Relaxed structures: amorphous Zr37La36Hf27 oxynitride with 10% N

A learned potential made each cell by melting and quenching, and DFT then relaxed it at 0 K.

A cell of the glass, with its volume free (Hf10La13N7O57Zr14), relaxed in r2SCAN+rVV10:
101
Lattice="11.407 0 0 0 11.407 0 0 0 11.407" pbc="T T T"
O 8.906 8.389 0.433
La 7.834 4.254 0.518
O 3.214 2.993 0.641
O 9.859 5.739 0.859
La 1.873 10.514 0.933
O 6.993 1.598 1.012
Hf 1.18 2.687 1.124
La 0.81 6.304 1.089
Zr 6.866 7.589 1.191
O 4.954 6.721 1.328
La 5.742 10.788 1.402
O 5.717 4.004 1.49
Zr 3.828 4.739 1.57
Zr 8.877 1.017 1.737
O 10.817 1.84 1.808
O 8.082 10.646 2.033
O 1.935 8.318 2.079
O 1.519 4.338 2.219
O 7.58 5.976 2.198
N 1.935 1.165 2.458
O 0.059 10.321 2.514
O 8.326 2.911 2.724
O 3.703 10.407 2.695
O 6.303 8.745 2.814
Zr 6.151 2.696 3.009
Hf 9.351 6.152 3.094
N 11.319 6.771 3.249
O 5.522 0.809 3.317
O 3.362 5.783 3.369
La 4.048 8.07 3.417
O 4.142 3.116 3.488
Hf 0.291 0.687 3.564
Hf 0.545 8.639 3.585
O 9.516 0.668 3.83
Zr 3.434 0.76 3.768
La 8.314 9.762 4.174
O 6.236 4.442 4.343
O 9.702 4.67 4.364
O 8.836 7.544 4.355
Zr 9.373 2.605 4.526
La 0.805 4.796 4.487
O 11.38 2.468 4.729
Hf 4.205 4.752 4.861
N 1.69 0.162 5.019
O 7.124 2.084 4.992
O 1.945 8.588 5.02
O 10.723 9.546 5.096
O 2.651 3.913 5.71
O 4.176 1.137 5.784
N 4.229 6.936 5.855
Hf 7.048 3.9 6.092
O 7.212 10.688 6.09
Hf 6.017 0.908 6.306
O 0.933 6.143 6.426
Zr 0.799 10.226 6.378
O 8.932 3.065 6.455
O 5.25 4.697 6.66
Hf 2.389 7.479 6.731
O 7.416 8.065 6.675
La 1.854 1.958 6.79
La 9.731 7.199 6.796
O 7.77 5.429 7.134
Zr 5.839 6.827 7.179
O 6.289 2.548 7.546
O 0.144 8.509 7.545
O 0.245 0.291 7.563
O 2.467 9.515 7.612
Zr 7.162 9.637 7.918
O 11.29 3.156 8.13
O 5.745 11.269 8.109
Zr 9.424 3.936 8.256
O 5.394 8.601 8.352
Zr 4.867 3.964 8.547
O 2.954 0.756 8.603
O 2.439 7.022 8.713
O 2.997 3.433 8.772
N 10.047 5.735 8.781
O 5.268 5.864 8.935
Zr 3.966 10.512 8.979
O 8.295 10.903 9.033
O 8.855 8.402 9.105
La 1.077 5.06 9.179
Zr 1.018 8.74 9.364
La 11.074 1.242 9.722
O 8.628 2.996 9.811
La 6.973 1.242 9.961
O 5.351 2.936 10.141
O 2.81 9.303 10.33
Zr 3.458 1.852 10.381
Hf 9.377 6.822 10.446
O 0.146 7.23 10.426
N 11.302 10.151 10.35
La 4.288 7.343 10.484
Hf 9.33 9.91 10.572
N 4.55 0.181 10.71
O 0.42 3.655 10.93
O 7.48 6.25 10.855
O 1.574 1.165 11.044
O 9.209 0.481 11.191
O 5.969 8.91 11.324
O 2.876 5.655 11.4

A cell of the glass, with its volume free (Hf10La14N6O58Zr13), relaxed in r2SCAN+rVV10:
101
Lattice="11.2565 0 0 0 11.2565 0 0 0 11.2565" pbc="T T T"
O 2.83 1.143 0.224
O 8.547 0.562 0.251
O 0.313 1.85 0.325
O 1.318 8.187 0.379
O 2.191 3.947 0.555
Zr 7.648 9.861 0.707
O 0.035 5.942 0.971
Hf 10.624 8.136 0.997
N 5.823 10.958 1.064
La 7.13 5.935 1.202
O 6.606 8.197 1.158
La 2.501 10.12 1.217
La 2.613 6.292 1.272
O 0.155 10.335 1.381
La 7.727 2.311 1.607
Zr 1.925 2.333 1.789
O 4.64 5.17 1.872
O 9.126 9.437 2.096
O 3.636 8.382 2.352
O 3.29 0.587 2.665
O 6.932 4.269 2.767
O 0.637 3.729 2.944
Hf 10.757 5.475 2.854
Zr 5.301 0.132 3.013
O 8.796 6.142 2.958
O 10.91 7.76 2.97
O 5.761 2.016 3.13
O 9.47 3.748 3.117
O 0.66 1.128 3.194
Hf 10.629 10.707 3.202
O 3.083 3.132 3.32
O 1.763 6.152 3.312
N 9.205 0.976 3.473
Zr 4.987 3.977 3.511
O 6.943 10.443 3.758
La 8.151 8.201 3.917
Zr 4.373 8.414 4.23
Zr 10.574 2.429 4.356
O 1.041 9.924 4.355
Zr 8.12 4.669 4.465
Hf 1.895 4.47 4.634
Zr 0.964 7.825 4.572
N 5.981 7.362 4.714
La 2.402 0.806 4.792
O 11.211 5.673 4.805
O 9.677 9.827 4.799
O 4.342 10.403 4.806
Zr 8.281 11.234 5.107
O 6.411 3.827 5.174
O 3.891 4.677 5.209
O 2.874 7.669 5.298
N 1.167 2.742 5.506
O 8.427 6.334 5.636
O 9.359 3.606 5.748
O 10.125 0.92 5.998
O 7.576 9.233 6.21
O 0.014 7.97 6.258
O 4.015 2.042 6.422
O 1.634 5.023 6.728
Hf 6.831 7.243 6.666
O 7.453 0.606 6.91
Hf 5.325 3.676 6.903
La 10.434 5.866 6.997
La 11.237 10.22 7.062
O 5.69 5.726 7.195
Hf 2.276 3.027 7.348
La 3.421 6.414 7.295
O 1.752 0.793 7.587
La 3.956 10.946 7.566
La 9.117 2.199 7.698
O 2.302 9.213 7.756
O 5.634 8.616 7.859
Zr 7.253 10.114 8.01
N 3.795 4.191 8.149
O 6.911 3.448 8.212
N 8.199 6.743 8.341
O 9.274 9.845 8.258
O 9.655 4.318 8.751
O 1.239 3.146 9.109
O 11.219 7.721 9.063
O 5.77 11.177 9.061
O 10.59 1.145 9.219
O 3.596 1.513 9.174
Hf 7.701 4.946 9.299
Hf 9.249 8.097 9.451
Zr 1.816 8.581 9.588
Hf 1.625 1.233 9.692
O 3.128 6.97 9.757
O 7.4 9.218 9.977
O 1.004 10.549 10.024
La 5.308 8.1 10.189
O 6.045 5.687 10.314
La 4.196 4.014 10.388
O 3.598 9.735 10.351
Zr 4.888 0.695 10.718
La 10.943 4.058 10.724
O 9.773 9.495 10.916
Zr 10.427 0.145 10.958
O 8.385 4.179 11.147
O 5.692 2.426 11.183
O 9.129 7.11 11.241

A cell of the glass, with its volume free (Hf10La12N6O57Zr14), relaxed in r2SCAN+rVV10:
99
Lattice="11.1673 0 0 0 11.1673 0 0 0 11.1673" pbc="T T T"
O 4.417 3.285 0.037
O 10.908 0.693 0.46
La 3.433 9.812 0.53
La 8.949 10.336 0.457
O 8.692 2.91 0.644
Zr 4.194 5.06 1.062
La 5.958 1.629 1.217
O 7.565 8.301 1.153
O 10.613 8.559 1.208
O 0.705 3.239 1.278
O 2.457 0.956 1.432
N 10.24 5.22 1.383
Zr 9.208 6.986 1.675
O 5.738 4.19 2.124
O 5.129 10.562 2.118
Zr 0.543 1.384 2.182
O 4.587 6.753 2.422
O 2.784 4.642 2.523
O 1.171 6.851 2.579
Hf 0.643 4.847 2.713
O 7.668 6.103 2.692
La 8.45 3.802 2.779
O 2.555 8.904 2.837
O 8.396 10.425 2.818
Zr 0.388 8.774 3.056
O 7.137 1.886 3.316
La 6.534 9.005 3.256
O 10.013 1.827 3.425
O 9.886 7.603 3.539
O 0.72 10.885 3.484
Hf 5.948 5.6 3.656
Zr 2.923 6.97 3.684
O 1.174 2.861 3.798
La 3.461 11.051 3.759
O 10.321 4.617 4.143
Hf 8.597 0.606 4.27
Hf 2.923 3.647 4.412
O 4.149 5.276 4.712
O 1.597 5.567 4.696
N 4.205 2.102 4.751
O 6.794 4.215 4.755
O 6.112 7.166 4.869
O 4.93 9.702 4.899
O 0.539 8.736 5.125
Hf 6.209 2.369 5.155
O 6.815 0.348 5.267
Zr 10.632 2.984 5.439
La 10.526 6.621 5.617
O 9.626 10.695 5.615
O 3.073 7.585 5.654
Hf 0.462 10.799 5.704
N 8.713 2.316 5.82
O 2.523 10.885 5.882
O 0.638 1.597 6.3
O 2.435 3.813 6.437
O 7.512 8.78 6.435
Hf 6 10.117 6.53
Hf 3.128 5.781 6.557
O 8.377 6.036 6.626
Zr 6.479 6.988 6.849
O 10.8 4.357 7.006
La 3.288 1.611 7.177
O 6.022 2.501 7.236
La 2.827 9.207 7.418
O 0.498 10.208 7.621
Zr 8.125 1.939 7.716
O 5.278 8.492 7.702
N 4.744 5.808 7.763
O 4.594 10.925 7.822
O 7.199 0.035 7.939
La 9.225 9.61 7.851
O 10.227 7.323 8.09
N 1.978 6.106 8.252
Zr 1.147 4.173 8.416
O 9.668 0.908 8.523
Zr 9.027 5.661 8.522
O 8.165 3.709 8.78
O 7.133 6.358 8.824
O 3.007 3.181 8.956
La 5.736 4.132 9.037
O 2.178 0.48 9.292
Zr 0.186 0.41 9.462
Hf 3.596 6.729 9.528
O 10.79 5.038 9.643
Zr 5.939 10.632 9.587
O 7.659 9.244 9.697
O 0.526 2.593 9.779
O 2.54 8.439 9.798
O 10.567 9.74 9.94
La 0.258 7.44 10.151
Zr 6.916 7.582 10.521
O 5.201 8.876 10.539
N 4.468 0.574 10.632
O 8.902 6.772 10.617
Zr 2.944 1.896 10.659
O 5.283 6.059 10.688
O 7.167 0.503 10.83
O 2.664 5.828 11.001
Hf 10.371 3.649 11.141

A cell of the glass, with its volume free (Hf10La14N6O58Zr13), relaxed in r2SCAN+rVV10:
101
Lattice="11.3464 0 0 0 11.3464 0 0 0 11.3464" pbc="T T T"
O 0.846 4.63 0.031
La 6.228 9.808 0.041
O 3.511 5.096 0.243
O 6.772 0.769 0.326
O 1.892 8.384 0.443
Hf 8.831 0.391 0.715
O 6.411 4.892 0.654
La 3.397 1.358 0.802
O 3.958 10.153 0.919
Zr 8.06 6.18 1.02
O 9.475 7.747 1.138
O 8.391 2.463 1.186
O 4.858 7.386 1.179
La 0.489 10.333 1.171
Zr 2.033 5.012 1.651
O 0.482 6.422 1.848
O 9.41 4.811 1.873
Hf 3.319 8.504 1.907
O 2.526 3.184 2.245
O 6.989 9.859 2.214
O 1.714 0.568 2.306
O 9.61 10.672 2.312
Zr 8.707 8.667 2.826
O 2.94 6.434 2.981
N 7.684 6.807 3.03
O 1.708 9.358 3.024
La 5.284 5.962 3.242
Hf 10.372 6.027 3.208
O 4.738 0.701 3.441
O 5.845 3.731 3.432
La 8.135 3.362 3.517
La 0.693 2.293 3.615
O 0.664 4.715 3.642
N 4.357 9.37 3.626
O 9.737 1.773 3.7
Zr 2.922 11.057 3.779
N 10.396 7.972 3.934
Zr 6.097 10.511 3.907
Zr 9.367 11.337 4.517
O 8.027 9.667 4.553
O 7.219 0.931 4.727
O 0.029 11.001 4.694
O 9.349 5.024 4.753
Zr 1.928 5.753 4.831
Hf 0.62 9.019 4.845
O 2.543 1.463 4.891
La 4.647 2.632 5.021
O 3.49 4.732 5.332
O 5.301 7.179 5.324
O 2.175 7.656 5.427
Hf 3.931 8.802 5.589
N 2.398 10.257 5.639
La 7.8 6.724 5.676
O 0.29 2.231 5.941
O 5.593 10.18 6.056
O 6.364 4.803 6.242
O 0.494 5.806 6.284
O 9.198 0.042 6.489
Zr 1.278 0.521 6.475
O 11.04 8.843 6.62
Hf 7.325 0.857 6.775
O 8.395 2.583 6.955
La 10.53 3.861 7.031
La 4.487 5.909 7.324
N 5.733 2.136 7.364
O 4.033 8.433 7.561
O 8.578 5.276 7.699
Hf 0.195 7.273 7.769
O 7.206 7.955 7.81
Hf 7.053 3.777 7.853
O 2.448 1.117 7.98
Zr 5.754 9.503 8.068
O 0.122 0.022 8.166
O 3.51 3.816 8.279
O 7.319 10.83 8.265
La 9.58 10.056 8.49
Zr 4.185 1.813 8.732
O 9.807 7.559 8.744
O 0.806 5.696 8.957
O 11.244 2.979 9.076
O 6.198 5.43 9.084
O 4.668 11.004 9.089
Hf 8.041 6.604 9.157
O 0.883 8.463 9.177
O 3.512 6.306 9.44
Zr 0.776 1.227 9.677
O 7.81 3.16 9.771
Zr 2.33 4.563 9.787
La 2.905 9.335 9.767
O 5.148 8.37 9.86
O 2.368 2.474 10.332
O 4.946 2.39 10.536
O 9.202 5.673 10.611
Hf 5.093 6.366 10.753
O 8.647 10.206 10.81
O 1.86 11.229 10.835
O 7.11 7.269 10.88
La 10.063 3.485 11.047
La 11.307 6.989 11.014
N 10.605 1.003 11.19
Zr 6.709 2.844 11.341

A cell of the glass, with its volume free (Hf10La13N7O57Zr14), relaxed in r2SCAN+rVV10:
101
Lattice="11.3922 0 0 0 11.3922 0 0 0 11.3922" pbc="T T T"
O 9.041 2.076 0.023
N 2.764 10.736 0.112
Zr 4.916 11.071 0.151
La 0.697 6.521 0.347
La 3.092 3.392 0.429
O 1.174 2.002 0.471
La 6.755 2.353 0.694
O 0.084 10.812 0.676
O 6.258 6.311 0.954
O 3.754 5.681 1.4
Zr 10.369 9.196 1.554
La 10.511 1.409 1.732
O 5.751 0.346 1.954
O 9.295 7.53 1.968
Hf 1.968 10.452 2.002
O 4.625 2.999 2.241
O 0.793 8.707 2.168
O 8.228 1.425 2.444
O 7.123 4.112 2.41
O 0.912 5.793 2.466
O 3.372 9.049 2.525
Zr 5.366 5.215 2.567
O 9.364 10.478 2.734
O 6.987 9.223 2.752
O 10.095 3.219 3.024
O 3.092 0.401 3.098
O 0.591 0.137 3.365
Hf 5.13 8.852 3.443
Hf 7.403 11.132 3.37
Hf 4.829 1.427 3.549
Hf 8.226 3.078 3.721
N 5.847 6.869 3.736
La 8.205 7.237 3.959
La 1.845 7.541 4.007
La 11.246 4.714 4.235
N 6.67 1.75 4.426
O 4.505 4.717 4.456
N 5.439 10.599 4.523
O 10.84 7.543 4.641
O 8.623 4.935 4.696
Zr 1.978 0.72 4.885
O 1.304 2.703 4.929
La 10.521 10.318 4.914
O 1.616 9.704 5.041
O 3.772 1.95 5.219
O 8.343 11.086 5.188
O 1.857 5.464 5.284
O 4.175 8.229 5.28
Hf 3.019 3.842 5.564
O 9.119 2.524 5.734
Zr 5.006 6.341 5.661
Zr 7.428 1.261 6.242
O 8.678 7.877 6.247
O 0.509 0.326 6.329
Zr 4.765 10 6.37
O 6.732 6.035 6.587
Zr 8.614 4.367 6.677
Hf 10.655 7.317 6.654
O 3.077 11.243 6.652
N 10.678 5.221 6.848
O 1.305 7.528 7.009
O 6.99 3.1 7.101
N 3.939 5.268 7.104
O 10.931 9.389 7.076
Hf 1.621 9.685 7.094
O 5.85 0.272 7.262
O 2.15 3.494 7.372
O 6.219 8.966 7.445
La 0.248 2.267 7.541
Zr 1.926 5.62 7.697
O 3.364 8.956 7.874
Zr 7.645 7.451 7.961
O 8.298 0.231 8.264
La 4.088 1.53 8.389
O 9.7 3.304 8.525
O 8.18 5.425 8.486
La 5.866 4.634 8.65
O 9.821 7.325 8.596
Zr 6.686 10.49 8.93
O 2.031 1.5 9.092
Zr 10.326 5.274 9.126
La 10.171 9.837 9.211
O 1.287 10.067 9.195
O 4.621 10.817 9.379
O 10.741 0.798 9.529
Zr 8.73 1.86 9.536
N 0.945 5.302 9.472
O 7.924 8.948 9.451
O 6.142 6.776 9.607
O 6.958 2.787 9.811
Zr 3.162 9.247 9.891
O 4.316 4.777 10.372
Hf 1.165 0.482 10.559
O 2.762 7.416 10.592
O 6.852 0.001 10.741
O 4.495 1.662 10.997
O 9.935 5.641 11.059
Hf 4.667 6.665 11.126
O 10.3 8.48 11.101
O 4.907 8.919 11.133
La 8.191 7.094 11.295

A cell of the glass, with its volume free (Hf10La14N6O58Zr13), relaxed in r2SCAN+rVV10:
101
Lattice="11.286 0 0 0 11.286 0 0 0 11.286" pbc="T T T"
Hf 2.798 10.926 0.007
La 0.584 7.998 0.339
O 1.604 5.816 0.435
O 9.568 8.706 0.428
O 4.696 7.008 0.456
O 3.359 1.446 0.664
O 6.515 9.444 0.655
O 6.136 1.562 0.876
O 8.476 4.217 1.068
O 5.431 4.19 1.198
La 10.799 4.242 1.43
O 1.241 10.248 1.352
O 3.932 10.044 1.512
Hf 10.831 0.287 1.594
O 7.25 6.753 1.564
O 8.902 0.761 1.87
La 3.511 5.482 1.907
O 0.376 1.997 2.016
O 10.778 6.766 2.023
Zr 8.847 7.71 2.155
La 4.744 1.049 2.745
La 5.608 8.315 2.817
La 7.201 4.718 3.023
O 2.974 3.4 3.09
Hf 2.507 9.897 3.116
O 3.064 7.822 3.224
N 7.965 9.206 3.227
O 5.212 5.906 3.427
O 10.587 10.692 3.409
O 2.402 0.607 3.471
Hf 8.472 11.151 3.713
Hf 1.415 2.388 3.837
O 5.767 2.877 3.927
O 11.208 3.907 3.891
N 8.811 6.655 4.004
O 4.271 10.158 4.1
O 6.457 0.303 4.393
La 11.096 6.415 4.357
O 8.619 1.749 4.661
O 1.394 9.163 4.696
O 2.11 5.704 4.996
La 4.201 4.349 5.07
Zr 8.314 8.267 5.21
O 6.217 8.497 5.232
O 0.391 1.134 5.342
Zr 2.942 7.571 5.351
Hf 6.814 2.199 5.464
Zr 11.122 10.389 5.477
O 7.676 4.093 5.588
N 8.992 10.338 5.643
O 2.119 3.144 5.716
Zr 5.386 10.352 5.859
La 10.103 2.826 6.007
O 4.524 6.465 6.087
O 10.411 8.156 6.08
O 10.709 5.41 6.537
O 4.002 8.87 6.491
O 5.219 2.883 6.649
Zr 1.461 4.906 6.872
O 7.778 7.209 6.896
O 6.691 0.737 6.959
O 1.636 7.266 7.026
O 4.094 0.073 7.217
Zr 8.045 5.182 7.346
Hf 5.766 7.528 7.325
O 0.87 10.569 7.267
La 2.17 1.5 7.463
O 6.375 9.58 7.54
Zr 8.253 10.771 7.631
O 3.228 4.625 7.791
O 0.556 3.235 7.861
Hf 10.807 7.293 7.893
O 9.915 0.611 7.952
N 8.926 3.471 8.092
N 6.257 5.461 8.262
La 2.675 9.384 8.296
Hf 5.013 3.848 8.398
O 9.284 9.338 8.72
Zr 5.532 0.627 8.769
O 0.729 5.72 8.799
O 9.45 6.091 8.89
O 4.434 7.769 8.908
Hf 10.487 4.216 9.061
Zr 10.967 10.664 9.119
O 3.968 2.023 9.163
O 0.395 8.58 9.237
N 7.371 11.235 9.615
O 1.601 0.017 9.682
O 6.284 2.646 9.659
La 2.853 6.178 9.728
O 6.825 7.96 9.889
O 4.392 10.623 9.956
O 4.353 4.549 10.257
Zr 8.021 9.451 10.56
O 10.456 3.205 10.725
O 2.733 8.776 10.707
Zr 5.004 8.72 10.764
O 10.261 0.025 10.908
La 6.67 5.673 10.858
La 8.264 1.884 10.977
Zr 4.803 2.684 11.214
